Relaxed structures: P42/mnm TaO2(100) on P63/mmc Hf(0001)

2 cells of TaO2(100) on 3 of Hf(0001), with [01-1] along [1-100]; the film is strained by −3.4% and −3.5% in the plane and +4.0% along its normal. The learned potential PET-MAD placed the film on the substrate, for up to three pairs of terminations. DFT then relaxed up to 6 Å on each side of the interface, with the rest of the substrate held and the rest of the film rigid, and the same atoms of each slab alone.

The strained slab of P42/mnm TaO2(100) alone (20 O and 10 Ta atoms), relaxed in r2SCAN+rVV10:
30
Lattice="0 5.5126 0 -4.7741 -2.7563 0 0 0 25.6" pbc="T T F"
O -1.435 0.971 6.342
O -4.398 0.712 6.914
Ta -0.333 1.816 7.67
Ta -2.664 0.528 7.76
O -3.283 -1.213 8.643
O -0.855 0.159 8.73
O -3.269 1.575 9.31
O -0.875 2.903 9.254
Ta -2.598 3.268 10.272
Ta -0.312 4.581 10.283
O -4.426 -1.944 11.266
O -2.081 -0.522 11.257
O -4.441 0.849 11.879
O -2.075 2.222 11.863
Ta -2.65 0.485 12.82
Ta -0.263 1.864 12.82
O -3.265 -1.216 13.834
O -0.878 0.162 13.834
O -3.243 1.517 14.429
O -0.857 2.895 14.429
Ta -2.65 3.253 15.366
Ta -0.263 4.631 15.366
O -4.464 -1.883 16.351
O -2.077 -0.505 16.351
O -4.543 1.012 17.152
O -2.155 2.39 17.152
Ta -2.679 0.546 17.808
Ta -0.292 1.924 17.808
O -3.644 -0.542 19.088
O -1.257 0.837 19.088
